Relaxed point defects in SiPN3 (Cc)

Each is one defect in a periodic cell, named by the atoms that it adds and removes. Nearby atoms may have rearranged, and its site needn't be the most stable one. Unless it was free, the lattice is the bulk crystal's, which may come from another functional.

One interstitial N atom (N49P16Si16, charge -1), loosely relaxed in r2SCAN:
81
Lattice="0 10.521 0 9.1201 5.2605 0.0422 -0.0435 5.2605 -9.3538" pbc="T T T"
N 2.557 7.29 -8.755
N 7.125 15.188 -8.756
N 1.991 9.844 -8.656
N 7.116 9.904 -8.739
N 2.569 12.548 -8.748
N 6.527 12.441 -8.633
N 1.98 15.084 -8.65
N 6.523 17.706 -8.63
N 4.495 9.094 -8.26
N 4.507 14.358 -8.265
N 9.055 16.967 -8.278
N 9.052 11.679 -8.2
Si 1.507 6.109 -7.97
P 3.023 8.746 -8.024
Si 6.057 8.726 -7.954
P 7.583 11.347 -7.994
Si 1.504 11.363 -7.981
P 3.044 13.992 -8.018
Si 6.084 14.008 -7.975
P 7.586 16.599 -8.019
N 2.575 8.501 -6.413
N 7.11 11.115 -6.403
N 2.571 13.764 -6.421
N 7.135 16.379 -6.405
N 1.981 5.964 -6.311
N 6.544 8.578 -6.295
N 1.961 11.228 -6.305
N 6.539 13.84 -6.298
N 4.502 6.681 -5.924
N 9.062 9.315 -5.893
N 4.491 11.942 -5.931
N 9.064 14.565 -5.913
P 3.039 7.051 -5.666
P 7.594 9.679 -5.652
P 3.031 12.318 -5.676
P 7.6 14.931 -5.663
Si 1.51 4.422 -5.629
Si 6.072 7.033 -5.618
Si 1.507 9.672 -5.632
Si 6.06 12.297 -5.613
N 2.57 7.28 -4.068
N 7.108 9.927 -4.079
N 2.572 12.551 -4.08
N 7.14 15.164 -4.064
N 2.025 4.587 -3.991
N 6.549 7.182 -3.959
N 1.991 9.823 -3.971
N 6.534 12.447 -3.951
N 4.512 9.083 -3.584
N 9.06 11.758 -3.603
N 4.515 14.352 -3.575
N 9.072 16.971 -3.58
Si 1.491 6.092 -3.26
P 3.048 8.721 -3.333
Si 6.085 8.736 -3.272
Si 1.517 11.37 -3.289
P 7.603 11.356 -3.3
P 3.045 14.001 -3.332
Si 6.078 13.988 -3.266
P 7.61 16.61 -3.323
N 9.104 9.554 -2.019
N 2.569 3.231 -1.749
N 7.146 5.842 -1.729
N 2.59 8.488 -1.737
N 7.149 11.104 -1.71
N 1.977 5.943 -1.595
N 6.589 8.559 -1.634
N 1.996 11.213 -1.63
N 6.564 13.831 -1.609
N 4.526 6.686 -1.258
N 4.515 11.954 -1.255
N 9.087 14.564 -1.227
Si 1.386 4.33 -0.959
P 3.056 7.027 -0.997
P 7.777 9.566 -1.021
Si 1.533 9.666 -0.954
P 3.053 12.321 -1.004
P 7.621 14.925 -0.982
Si 6.099 7.037 -0.945
Si 6.095 12.264 -0.94
N 9.079 8.576 -0.574

One interstitial N atom (N49P16Si16, charge -3), loosely relaxed in r2SCAN:
81
Lattice="0 10.521 0 9.1201 5.2605 0.0422 -0.0435 5.2605 -9.3538" pbc="T T T"
N 4.619 13.963 -9.309
N 2.543 7.239 -8.793
N 7.093 9.918 -8.766
N 2.622 12.485 -8.802
N 1.951 9.778 -8.676
N 2.1 15.055 -8.721
N 7.071 15.185 -8.749
N 6.449 12.478 -8.563
N 6.547 17.713 -8.65
N 4.476 9.049 -8.276
N 9.046 11.665 -8.26
N 9.073 16.951 -8.248
P 3.395 14.081 -8.138
Si 1.502 6.015 -8.015
P 3.007 8.682 -8.05
Si 6.061 8.737 -7.981
Si 1.543 11.383 -7.99
P 7.539 11.387 -8.048
P 7.602 16.594 -8.019
Si 5.783 14.15 -7.92
N 4.416 14.772 -7.111
N 2.535 8.412 -6.464
N 2.384 13.576 -6.48
N 7.107 11.108 -6.426
N 7.146 16.363 -6.419
N 1.989 5.877 -6.348
N 6.536 8.572 -6.32
N 2.034 11.105 -6.346
N 6.632 13.793 -6.314
N 4.519 6.757 -5.913
N 9.036 9.327 -5.916
N 4.495 11.929 -5.93
N 9.081 14.562 -5.913
Si 1.521 4.295 -5.705
P 3.035 6.979 -5.716
Si 1.525 9.611 -5.664
P 7.578 9.683 -5.687
P 3.013 12.289 -5.728
Si 6.064 12.315 -5.659
P 7.605 14.891 -5.682
Si 6.098 7.016 -5.631
N 2.558 7.203 -4.122
N 7.106 9.889 -4.081
N 2.6 12.465 -4.085
N 7.142 15.142 -4.089
N 1.962 4.483 -4.014
N 6.591 7.156 -3.985
N 1.999 9.747 -4.003
N 6.524 12.427 -3.969
N 4.508 9.01 -3.583
N 9.046 11.679 -3.619
N 4.496 14.309 -3.587
N 9.092 16.931 -3.631
P 3.039 8.641 -3.363
P 3.035 13.925 -3.372
Si 1.485 6.027 -3.344
Si 6.089 8.666 -3.289
Si 1.523 11.301 -3.329
P 7.578 11.333 -3.346
Si 6.076 13.989 -3.293
P 7.626 16.57 -3.287
N 2.557 3.174 -1.768
N 7.21 5.826 -1.757
N 2.528 8.385 -1.807
N 1.911 5.881 -1.671
N 6.572 8.559 -1.655
N 2.016 11.142 -1.673
N 7.157 11.112 -1.74
N 6.562 13.827 -1.636
N 4.458 6.45 -1.444
N 4.529 11.933 -1.261
N 9.044 9.26 -1.217
N 9.088 14.498 -1.174
Si 1.49 4.348 -0.97
P 3.025 6.936 -1.047
Si 1.546 9.587 -0.965
P 7.58 9.645 -0.977
P 3.052 12.253 -1.031
Si 6.102 12.295 -0.956
P 7.622 14.972 -1.024
Si 5.585 7.447 -0.682

One interstitial N atom (N49P16Si16, charge +2, atomic moments summing to 0.7 μB), loosely relaxed in r2SCAN:
81
Lattice="0 10.521 0 9.1201 5.2605 0.0422 -0.0435 5.2605 -9.3538" pbc="T T T"
N 2.586 7.281 -8.761
N 7.151 9.936 -8.771
N 2.525 12.555 -8.782
N 7.106 15.174 -8.76
N 1.906 9.85 -8.692
N 6.546 12.468 -8.66
N 1.959 15.076 -8.67
N 6.479 17.7 -8.655
N 9.076 11.767 -8.274
N 4.485 14.347 -8.321
N 9.003 17.024 -8.287
N 4.488 9.31 -8.156
N 4.492 10.526 -8.189
Si 1.488 6.061 -7.971
P 2.732 8.686 -8.002
Si 6.291 8.703 -7.953
Si 1.439 11.431 -7.979
P 7.613 11.407 -8.011
P 3.03 13.987 -8.039
Si 6.043 13.998 -7.971
P 7.563 16.592 -8.01
N 2.507 8.509 -6.425
N 7.138 11.144 -6.42
N 2.59 13.762 -6.432
N 7.099 16.382 -6.42
N 1.985 5.954 -6.32
N 6.566 8.598 -6.296
N 1.941 11.237 -6.328
N 6.495 13.853 -6.301
N 4.496 6.776 -6.032
N 9.077 9.321 -5.965
N 4.487 11.881 -5.97
N 9.029 14.57 -5.965
P 3.036 7.038 -5.68
P 7.633 9.714 -5.662
P 3.03 12.311 -5.693
P 7.57 14.936 -5.674
Si 1.514 4.403 -5.64
Si 6.059 7.043 -5.625
Si 1.438 9.717 -5.617
Si 6.05 12.302 -5.626
N 2.598 7.29 -4.097
N 7.157 9.926 -4.079
N 2.592 12.553 -4.093
N 7.141 15.184 -4.077
N 1.965 4.568 -3.978
N 6.519 7.197 -3.97
N 1.962 9.831 -3.98
N 6.518 12.458 -3.963
N 4.51 9.138 -3.655
N 9.065 11.771 -3.619
N 4.506 14.398 -3.631
N 9.067 17.022 -3.624
P 3.059 8.753 -3.368
P 3.052 14.013 -3.366
P 7.61 16.64 -3.352
Si 1.5 6.131 -3.324
Si 6.066 8.759 -3.306
Si 1.501 11.391 -3.312
P 7.611 11.382 -3.346
Si 6.064 14.018 -3.3
N 2.598 3.26 -1.751
N 2.621 8.508 -1.765
N 7.163 5.883 -1.749
N 1.972 5.98 -1.658
N 7.159 11.137 -1.744
N 6.517 8.603 -1.639
N 1.979 11.239 -1.645
N 6.536 13.875 -1.625
N 9.054 9.287 -1.274
N 4.519 11.968 -1.269
N 9.095 14.563 -1.283
N 4.514 6.635 -1.235
P 3.055 12.321 -1.057
Si 1.484 4.432 -1.033
P 3.05 7.057 -1.022
Si 6.086 7.051 -0.964
Si 1.535 9.671 -0.985
P 7.598 9.679 -1.012
Si 6.094 12.305 -0.991
P 7.642 14.957 -1.039

One interstitial N atom (N49P16Si16, charge -2, atomic moments summing to 0.7 μB), loosely relaxed in r2SCAN:
81
Lattice="0 10.521 0 9.1201 5.2605 0.0422 -0.0435 5.2605 -9.3538" pbc="T T T"
N 7.082 9.933 -8.761
N 7.119 15.238 -8.791
N 2.56 7.256 -8.74
N 2.613 12.517 -8.732
N 6.57 12.48 -8.655
N 6.56 17.741 -8.656
N 2.004 9.811 -8.614
N 1.986 15.046 -8.642
N -0.039 11.719 -8.301
N 4.514 14.358 -8.254
N 4.487 9.06 -8.245
N 9.07 11.608 -8.196
Si 1.524 6.07 -7.955
P 3.019 8.708 -7.992
Si 6.057 8.736 -7.968
Si 1.526 11.34 -7.974
P 7.588 11.36 -8.009
P 3.059 13.963 -8.006
Si 6.111 14.052 -8.013
P 7.602 16.615 -8.037
N 2.562 8.461 -6.388
N 7.103 11.138 -6.424
N 2.559 13.739 -6.409
N 7.133 16.404 -6.419
N 1.992 5.924 -6.304
N 6.529 8.596 -6.306
N 1.969 11.199 -6.289
N 6.534 13.869 -6.323
N 4.489 11.943 -5.973
N 4.493 6.669 -5.893
N 9.043 9.317 -5.891
N 9.054 14.59 -5.929
P 7.578 9.7 -5.666
P 3.03 12.295 -5.672
P 7.593 14.954 -5.68
Si 1.499 4.403 -5.62
P 3.019 7.011 -5.6
Si 6.06 7.045 -5.625
Si 1.504 9.641 -5.621
Si 6.046 12.327 -5.648
N 7.081 9.969 -4.104
N 2.607 12.505 -4.065
N 7.124 15.186 -4.08
N 1.973 4.531 -3.981
N 2.539 7.207 -4.031
N 6.581 7.208 -3.98
N 1.979 9.774 -3.959
N 6.461 12.483 -3.978
N 8.995 11.929 -3.74
N 4.496 9.039 -3.563
N 4.478 14.383 -3.558
N 9.098 16.963 -3.579
P 3.026 8.633 -3.332
Si 6.087 8.758 -3.284
Si 1.539 11.325 -3.286
P 7.57 11.424 -3.35
P 3.018 13.984 -3.32
Si 6.045 14.021 -3.28
P 7.624 16.626 -3.34
Si 1.182 5.863 -3.089
N 0.113 4.588 -2.172
N 7.15 11.141 -1.76
N 2.551 3.191 -1.735
N 7.168 5.862 -1.745
N 2.586 8.456 -1.72
N 6.697 8.588 -1.684
N 2.007 11.178 -1.621
N 6.548 13.855 -1.629
N 2.024 5.905 -1.544
N 4.576 6.738 -1.252
N 4.522 11.947 -1.235
N 9.08 14.557 -1.207
P 7.93 9.613 -1.105
P 3.085 7.004 -0.997
Si 6.152 7.091 -0.97
P 3.055 12.297 -0.991
Si 6.107 12.271 -0.958
P 7.614 14.937 -0.994
Si 1.357 4.291 -0.915
Si 1.538 9.631 -0.945
N 9.06 8.634 -0.356

One interstitial N atom (N49P16Si16, charge -4, atomic moments summing to 0.6 μB), loosely relaxed in r2SCAN:
81
Lattice="0 10.521 0 9.1201 5.2605 0.0422 -0.0435 5.2605 -9.3538" pbc="T T T"
N 4.689 14.054 -9.326
N 2.548 12.324 -8.903
N 2.553 7.206 -8.783
N 7.068 9.921 -8.769
N 7.14 15.192 -8.763
N 1.882 9.703 -8.674
N 2.114 15.078 -8.706
N 6.54 17.711 -8.653
N 6.452 12.496 -8.575
N 4.449 9.04 -8.281
N 9.031 11.665 -8.247
N 9.073 16.965 -8.227
P 2.979 8.659 -8.056
P 7.522 11.394 -8.056
P 3.55 14.243 -8.095
Si 1.488 6 -8.007
Si 6.037 8.736 -7.988
Si 1.548 11.347 -8.023
P 7.612 16.607 -8.017
Si 5.856 14.216 -7.932
N 4.566 15.036 -7.157
N 2.516 8.408 -6.467
N 2.03 11.11 -6.354
N 7.083 11.11 -6.436
N 7.142 16.367 -6.417
N 1.975 5.88 -6.33
N 6.524 8.574 -6.33
N 2.411 13.62 -6.325
N 6.645 13.79 -6.318
N 4.506 6.824 -5.866
N 9.013 9.346 -5.924
N 4.486 11.945 -5.945
N 9.078 14.57 -5.9
Si 1.497 4.291 -5.675
P 3.014 6.985 -5.704
Si 1.527 9.623 -5.668
P 7.556 9.69 -5.696
P 2.999 12.304 -5.717
Si 6.048 12.32 -5.67
P 7.604 14.896 -5.677
Si 6.094 7.019 -5.632
N 2.541 7.192 -4.116
N 7.084 9.896 -4.09
N 7.132 15.143 -4.089
N 1.921 4.452 -3.992
N 6.608 7.156 -3.991
N 1.997 9.731 -4.004
N 2.638 12.412 -4.04
N 6.508 12.434 -3.974
N -0.016 11.653 -3.669
N 4.5 8.999 -3.575
N 9.033 11.68 -3.641
N 4.476 14.316 -3.579
Si 1.469 6.001 -3.36
P 3.029 8.622 -3.351
P 7.565 11.338 -3.359
P 3.016 13.899 -3.368
Si 6.083 8.658 -3.293
Si 1.534 11.274 -3.312
Si 6.058 13.994 -3.291
P 7.634 16.565 -3.285
N 2.557 3.138 -1.76
N 7.225 5.815 -1.759
N 2.514 8.357 -1.811
N 1.932 5.819 -1.734
N 6.598 8.552 -1.674
N 2.016 11.106 -1.66
N 7.162 11.115 -1.749
N 6.562 13.823 -1.638
N 4.465 6.491 -1.463
N 9.051 9.246 -1.269
N 4.531 11.923 -1.263
N 9.09 14.482 -1.137
Si 1.495 4.324 -0.992
P 2.997 6.882 -1.041
P 7.6 9.643 -0.999
P 3.048 12.22 -1.023
Si 6.101 12.288 -0.959
P 7.627 14.967 -1.019
Si 1.561 9.547 -0.927
Si 5.568 7.484 -0.682

One interstitial Si atom (N48P16Si17, charge +4), loosely relaxed in r2SCAN:
81
Lattice="0 10.521 0 9.1201 5.2605 0.0422 -0.0435 5.2605 -9.3538" pbc="T T T"
N 7.158 9.863 -8.751
N 7.083 15.164 -8.76
N 2.659 7.345 -8.749
N 1.891 9.851 -8.672
N 1.944 15.102 -8.657
N 2.589 12.44 -8.639
N 6.367 17.708 -8.631
N 6.338 12.281 -8.54
Si 4.507 11.47 -8.252
N 9.037 11.801 -8.309
N 4.463 14.249 -8.317
N 8.935 17.073 -8.316
N 4.462 9.553 -8.195
Si 1.495 6.167 -7.985
P 2.958 8.815 -8.002
P 7.645 11.277 -7.977
P 2.988 14.057 -7.99
P 7.489 16.637 -8.007
Si 6.051 8.754 -7.941
Si 1.308 11.342 -7.935
Si 6.037 14.044 -7.944
N 2.569 8.526 -6.424
N 7.11 11.065 -6.414
N 4.465 11.903 -6.388
N 2.567 13.792 -6.408
N 7.085 16.362 -6.417
N 1.923 5.983 -6.322
N 6.5 8.556 -6.291
N 1.917 11.209 -6.315
N 6.512 13.83 -6.307
N 4.468 6.675 -6.002
N 9.042 9.274 -5.981
N 9.05 14.567 -6.005
P 2.972 12.321 -5.754
P 3.02 7.046 -5.696
P 7.592 9.616 -5.652
Si 6.067 12.278 -5.676
P 7.598 14.929 -5.682
Si 1.454 4.436 -5.638
Si 6.023 7.003 -5.614
Si 1.463 9.649 -5.601
N 2.572 7.272 -4.09
N 7.15 9.867 -4.063
N 2.7 12.509 -4.138
N 7.185 15.14 -4.081
N 1.94 4.551 -3.985
N 6.512 7.143 -3.95
N 6.431 12.394 -3.999
N 1.965 9.798 -3.949
N 4.51 9.078 -3.613
N 9.019 11.762 -3.616
N 4.519 14.44 -3.636
N 9.096 17.019 -3.621
P 3.053 8.709 -3.359
P 7.57 11.336 -3.353
P 3.069 14.025 -3.383
P 7.644 16.605 -3.362
Si 1.459 6.118 -3.338
Si 6.073 8.708 -3.298
Si 1.534 11.376 -3.313
Si 6.069 13.994 -3.314
N 2.591 3.253 -1.781
N 7.168 5.831 -1.745
N 1.978 5.949 -1.664
N 2.659 8.472 -1.703
N 7.117 11.101 -1.748
N 6.502 8.547 -1.604
N 1.988 11.246 -1.633
N 6.563 13.826 -1.648
N -0.004 9.278 -1.318
N 9.039 9.281 -1.269
N 4.512 11.948 -1.345
Si 1.477 4.378 -1.005
P 2.954 7.025 -0.976
Si 6.15 6.993 -0.981
Si 1.539 9.696 -0.98
P 7.587 9.673 -1.008
P 3.076 12.339 -1.045
Si 6.064 12.289 -0.983
P 7.653 14.884 -1.021
N 4.494 6.547 -0.713

One interstitial Si atom (N48P16Si17, charge +3, atomic moments summing to 0.6 μB), loosely relaxed in r2SCAN:
81
Lattice="0 10.521 0 9.1201 5.2605 0.0422 -0.0435 5.2605 -9.3538" pbc="T T T"
N 2.616 7.397 -8.777
N 2.288 12.693 -8.816
N 7.205 9.803 -8.719
N 1.995 9.94 -8.708
N 7.064 15.079 -8.736
N 1.984 15.22 -8.686
N 6.37 17.625 -8.612
N 6.305 12.207 -8.534
N 9.003 11.82 -8.292
N 4.442 14.197 -8.325
N 8.911 16.965 -8.294
N 4.546 9.421 -8.218
Si 4.536 11.317 -8.235
Si 1.478 6.224 -8
P 2.993 8.837 -8.032
P 7.63 11.247 -7.956
Si 1.351 11.435 -7.99
P 2.943 14.065 -8.048
P 7.478 16.546 -7.985
Si 6.104 8.67 -7.927
Si 6 13.965 -7.918
N 2.579 8.574 -6.456
N 7.109 11.032 -6.385
N 1.916 11.278 -6.351
N 2.582 13.821 -6.442
N 7.054 16.304 -6.394
N 1.91 6.036 -6.336
N 6.554 8.504 -6.275
N 6.531 13.773 -6.286
N 4.49 11.88 -6.175
N 4.457 6.706 -6.017
N 9.077 9.282 -5.973
N 9.062 14.563 -5.977
Si 1.49 4.465 -5.663
P 3.012 7.094 -5.717
P 2.997 12.354 -5.745
P 7.601 14.886 -5.66
Si 6.018 6.972 -5.601
P 7.62 9.591 -5.637
Si 1.478 9.713 -5.647
Si 6.07 12.24 -5.606
N 2.561 7.334 -4.12
N 2.639 12.573 -4.14
N 7.195 15.099 -4.053
N 1.99 4.61 -4.014
N 7.186 9.827 -4.042
N 1.999 9.872 -3.999
N 6.475 7.098 -3.931
N 6.46 12.36 -3.941
N 4.537 9.099 -3.644
N 9.024 11.744 -3.613
N 4.545 14.41 -3.637
N 9.056 17.018 -3.604
Si 1.48 6.158 -3.358
P 3.066 8.77 -3.393
P 3.075 14.054 -3.395
Si 6.08 8.683 -3.291
P 7.591 11.301 -3.321
Si 1.513 11.422 -3.333
Si 6.082 13.956 -3.279
P 7.616 16.572 -3.338
N 2.606 3.3 -1.795
N 2.664 8.544 -1.765
N 7.128 5.795 -1.724
N 1.954 6.003 -1.693
N 7.122 11.053 -1.72
N 1.967 11.299 -1.658
N 6.516 8.502 -1.6
N 6.581 13.786 -1.614
N 0.008 9.301 -1.328
N 4.502 11.957 -1.331
N 9.061 9.264 -1.217
P 3.065 12.375 -1.062
Si 1.5 4.435 -1.015
Si 6.079 6.96 -0.977
P 2.907 7.106 -0.986
P 7.594 9.619 -0.978
Si 1.548 9.74 -0.994
Si 6.066 12.246 -0.962
P 7.661 14.863 -0.998
N 4.426 6.562 -0.768

One interstitial P atom (N48P17Si16, charge +5), loosely relaxed in r2SCAN:
81
Lattice="0 10.521 0 9.1201 5.2605 0.0422 -0.0435 5.2605 -9.3538" pbc="T T T"
N 2.583 7.262 -8.785
N 7.194 9.966 -8.753
N 2.513 12.605 -8.812
N 6.464 12.46 -8.659
N 1.86 15.112 -8.67
N 6.589 17.792 -8.669
N 1.821 9.738 -8.587
N 7.149 15.09 -8.636
N 4.467 9.17 -8.357
N 4.428 14.455 -8.351
P -0.021 9.457 -8.305
N 9.027 12.033 -8.246
N 9.041 16.482 -8.25
Si 1.461 6.143 -7.98
P 3.087 8.633 -8.003
Si 6.047 8.85 -7.97
P 7.569 11.43 -8.005
Si 1.595 11.478 -7.958
P 2.972 14.073 -8.037
P 7.45 16.681 -7.963
Si 5.891 13.914 -7.913
N 2.557 13.774 -6.453
N 2.565 8.466 -6.444
N 7.147 11.146 -6.415
N 9.049 14.608 -6.376
N 7.11 16.447 -6.397
N 1.926 5.952 -6.321
N 6.476 8.627 -6.313
N 1.981 11.252 -6.327
N 6.503 13.845 -6.297
N 4.517 11.971 -6.062
N 4.477 6.651 -6.029
N 9.039 9.256 -5.999
Si 1.464 4.395 -5.65
P 3.026 6.997 -5.692
Si 1.558 9.683 -5.7
P 7.599 9.675 -5.692
P 3.081 12.352 -5.703
P 7.522 14.962 -5.73
Si 5.988 7.098 -5.61
Si 6.056 12.266 -5.599
N 2.603 7.266 -4.102
N 7.16 9.905 -4.08
N 2.655 12.542 -4.11
N 7.284 15.15 -4.127
N 1.963 4.538 -3.982
N 6.51 7.188 -3.972
N 1.897 9.798 -4.032
N 6.527 12.431 -3.943
N 4.48 9.153 -3.658
N 4.56 14.426 -3.665
N 9.081 11.738 -3.618
N 9.098 17.095 -3.632
P 3.031 8.731 -3.392
P 7.63 11.351 -3.37
P 3.11 14.01 -3.405
P 7.652 16.675 -3.368
Si 1.523 6.109 -3.346
Si 6.035 8.759 -3.339
Si 1.529 11.398 -3.345
Si 6.109 14.013 -3.311
N 2.641 3.221 -1.783
N 7.169 5.882 -1.776
N 2.581 8.505 -1.79
N 6.561 8.572 -1.662
N 7.234 11.114 -1.701
N 2.021 11.222 -1.686
N 1.948 5.956 -1.645
N 6.568 13.884 -1.64
N 4.49 6.666 -1.289
N 4.574 11.91 -1.257
N 9.093 14.567 -1.313
Si 1.647 4.389 -1.051
P 3.044 7.082 -1.063
Si 6.058 6.994 -0.984
Si 1.521 9.689 -1.013
P 7.495 9.665 -0.998
P 3.106 12.268 -1.041
Si 6.118 12.349 -0.995
P 7.655 14.972 -1.03
N 9.077 9.25 -0.655

One interstitial P atom (N48P17Si16, charge +4, atomic moments summing to 0.7 μB), loosely relaxed in r2SCAN:
81
Lattice="0 10.521 0 9.1201 5.2605 0.0422 -0.0435 5.2605 -9.3538" pbc="T T T"
N 2.573 7.262 -8.776
N 7.157 9.96 -8.764
N 2.488 12.584 -8.806
N 6.501 12.478 -8.662
N 1.882 15.092 -8.669
N 7.026 15.151 -8.731
N 6.627 17.791 -8.675
N 1.878 9.748 -8.645
N 4.482 9.139 -8.352
P 0.014 9.369 -8.408
N 9.041 11.878 -8.294
N 4.42 14.4 -8.342
N 9.041 16.409 -8.226
Si 1.476 6.112 -7.981
P 3.084 8.646 -8.011
Si 6.06 8.824 -7.973
Si 1.588 11.428 -7.955
P 7.572 11.404 -8.018
P 2.967 14.039 -8.031
P 7.444 16.623 -7.975
Si 5.921 13.946 -7.933
N 2.551 8.485 -6.449
N 7.15 11.152 -6.424
N 2.554 13.766 -6.442
N 7.094 16.428 -6.405
N 1.931 5.958 -6.317
N 6.484 8.626 -6.312
N 1.998 11.235 -6.324
N 6.531 13.864 -6.313
N 9.061 14.621 -6.072
N 4.474 6.678 -6.028
N 9.041 9.265 -6
N 4.523 11.976 -6.041
Si 1.466 4.398 -5.651
P 3.022 7.024 -5.698
P 7.599 9.685 -5.7
P 3.08 12.341 -5.702
P 7.56 14.963 -5.678
Si 6.001 7.089 -5.622
Si 1.539 9.687 -5.642
Si 6.07 12.297 -5.622
N 2.605 7.287 -4.104
N 7.162 9.922 -4.091
N 2.639 12.543 -4.108
N 7.214 15.18 -4.091
N 1.95 4.544 -3.98
N 6.519 7.198 -3.981
N 1.943 9.819 -3.993
N 6.532 12.458 -3.962
N 4.5 9.152 -3.651
N 4.536 14.425 -3.664
N 9.081 11.751 -3.624
N 9.089 17.067 -3.618
Si 1.524 6.13 -3.358
P 3.052 8.746 -3.376
P 7.625 11.376 -3.383
P 3.091 14.005 -3.406
P 7.634 16.669 -3.356
Si 6.056 8.762 -3.347
Si 1.526 11.399 -3.327
Si 6.087 14.028 -3.309
N 2.632 3.221 -1.79
N 7.167 5.894 -1.76
N 2.595 8.513 -1.777
N 1.968 5.976 -1.67
N 6.567 8.581 -1.68
N 7.208 11.138 -1.739
N 2.009 11.229 -1.666
N 6.552 13.889 -1.643
N 4.499 6.672 -1.262
N 9.085 14.561 -1.293
N 4.564 11.921 -1.244
Si 1.642 4.415 -1.086
P 3.049 7.085 -1.052
Si 6.07 7.019 -0.976
Si 1.517 9.686 -1.003
P 7.485 9.699 -1.018
P 3.095 12.276 -1.028
Si 6.114 12.353 -0.989
P 7.641 14.971 -1.028
N 9.074 9.304 -0.784

N in place of one Si atom (N49P16Si15, charge +1), loosely relaxed in r2SCAN:
80
Lattice="0 10.521 0 9.1201 5.2605 0.0422 -0.0435 5.2605 -9.3538" pbc="T T T"
N 2.716 7.374 -8.82
N 2.493 12.662 -8.78
N 7.133 15.188 -8.754
N 1.971 9.902 -8.7
N 7.174 9.885 -8.729
N 6.742 12.459 -8.641
N 6.464 17.711 -8.641
N 1.865 15.173 -8.533
N 4.505 9.266 -8.255
N 4.518 14.335 -8.281
N 0.142 6.172 -8.159
N 9.013 17.049 -8.248
P 3.044 8.774 -8.109
Si 6.019 8.739 -7.951
P 7.629 11.272 -7.954
Si 1.46 11.415 -7.997
P 3.067 14.001 -7.956
Si 6.11 14.007 -7.96
P 7.558 16.643 -8.003
N 1.282 5.72 -7.803
N 1.81 5.864 -6.458
N 2.534 8.512 -6.504
N 7.171 11.097 -6.387
N 2.589 13.755 -6.401
N 7.082 16.379 -6.41
N 6.468 8.567 -6.282
N 1.964 11.237 -6.339
N 6.533 13.835 -6.296
N 4.412 6.632 -6.016
N 4.512 11.911 -5.974
N 9.048 14.581 -5.973
N 9.013 9.185 -5.918
P 2.961 7.076 -5.817
Si 1.488 9.687 -5.679
P 3.055 12.282 -5.687
P 7.594 14.944 -5.674
Si 1.439 4.326 -5.629
Si 5.978 7.005 -5.629
P 7.567 9.604 -5.637
Si 6.065 12.295 -5.616
N 2.509 7.306 -4.189
N 7.121 9.889 -4.059
N 2.595 12.556 -4.102
N 7.162 15.16 -4.071
N 1.984 4.589 -4.027
N 6.488 7.158 -3.964
N 1.966 9.855 -4.01
N 6.528 12.438 -3.96
N 4.526 14.398 -3.659
N 4.493 9.071 -3.646
N 9.049 11.714 -3.616
N 9.058 17.025 -3.598
P 3.021 8.753 -3.402
P 3.068 14.02 -3.383
Si 1.502 6.137 -3.345
Si 6.048 8.717 -3.277
P 7.595 11.348 -3.331
Si 1.506 11.406 -3.306
Si 6.072 13.998 -3.293
P 7.603 16.62 -3.349
N 2.605 3.289 -1.806
N 2.602 8.559 -1.762
N 7.16 5.854 -1.736
N 2.01 6.017 -1.684
N 7.155 11.128 -1.73
N 6.561 8.584 -1.618
N 1.981 11.28 -1.63
N 6.557 13.85 -1.625
N 4.522 11.952 -1.396
N 9.1 9.325 -1.26
N 9.095 14.572 -1.237
N 4.538 6.718 -1.146
Si 1.549 4.453 -1.002
P 3.064 7.109 -1.018
P 7.637 9.689 -1.003
Si 1.514 9.752 -0.979
Si 6.062 12.295 -0.966
P 3.086 12.377 -1.01
P 7.627 14.926 -1.011
Si 6.134 7.034 -0.934

N in place of one Si atom (N49P16Si15, charge -1), loosely relaxed in r2SCAN:
80
Lattice="0 10.521 0 9.1201 5.2605 0.0422 -0.0435 5.2605 -9.3538" pbc="T T T"
N 2.686 7.392 -8.859
N 2.604 12.49 -8.805
N 1.95 9.852 -8.708
N 7.16 9.884 -8.741
N 2.051 15.042 -8.692
N 7.146 15.156 -8.745
N 6.662 12.426 -8.647
N 6.476 17.694 -8.638
N 4.516 9.259 -8.263
N 4.554 14.237 -8.3
N 9.025 17.018 -8.259
P 3.053 8.745 -8.133
P 3.038 14.011 -8.117
Si 6.023 8.732 -7.96
Si 1.492 11.389 -8.038
Si 6.102 13.967 -7.954
P 7.571 16.62 -8.008
P 7.552 11.263 -7.923
N 0.025 5.952 -7.756
N 0.822 6.728 -7.146
N 2.608 8.571 -6.471
N 2.593 13.778 -6.486
N 1.725 6.067 -6.366
N 7.054 11.052 -6.366
N 1.948 11.259 -6.364
N 7.079 16.355 -6.412
N 6.469 8.527 -6.283
N 6.571 13.798 -6.29
N 4.393 6.601 -5.981
N 4.477 11.936 -5.953
N 9.07 14.604 -5.94
Si 1.454 4.374 -5.763
P 2.969 7.135 -5.758
N 9.003 9.186 -5.83
Si 1.521 9.715 -5.683
P 3.016 12.34 -5.729
P 7.606 14.926 -5.664
Si 5.969 6.977 -5.627
P 7.547 9.584 -5.62
Si 6.026 12.281 -5.596
N 2.517 7.333 -4.154
N 2.014 4.613 -4.112
N 2.557 12.58 -4.14
N 7.157 15.147 -4.066
N 6.487 7.146 -3.964
N 1.981 9.865 -4.015
N 7.099 9.873 -4.038
N 6.523 12.425 -3.946
N 4.527 14.375 -3.661
N 4.488 9.077 -3.639
N 9.043 11.695 -3.624
N 9.055 17.013 -3.594
Si 1.508 6.115 -3.37
P 3.013 8.753 -3.37
P 3.047 14.029 -3.424
Si 6.03 8.699 -3.265
P 7.589 11.329 -3.326
Si 1.514 11.404 -3.309
Si 6.07 13.986 -3.276
P 7.604 16.61 -3.339
N 2.597 3.281 -1.847
N 2.585 8.506 -1.79
N 7.155 5.856 -1.733
N 1.99 5.967 -1.713
N 7.159 11.115 -1.72
N 2.01 11.27 -1.67
N 6.552 8.57 -1.611
N 6.595 13.842 -1.624
N 4.535 11.975 -1.404
N 4.531 6.672 -1.289
N 9.089 9.293 -1.27
N 0.014 9.376 -1.286
Si 1.546 4.411 -1.015
P 3.055 7.054 -1.049
P 7.633 9.667 -0.998
Si 6.067 12.298 -0.963
P 3.081 12.362 -1.011
P 7.666 14.935 -1.004
Si 6.091 7.017 -0.942
Si 1.592 9.752 -0.897
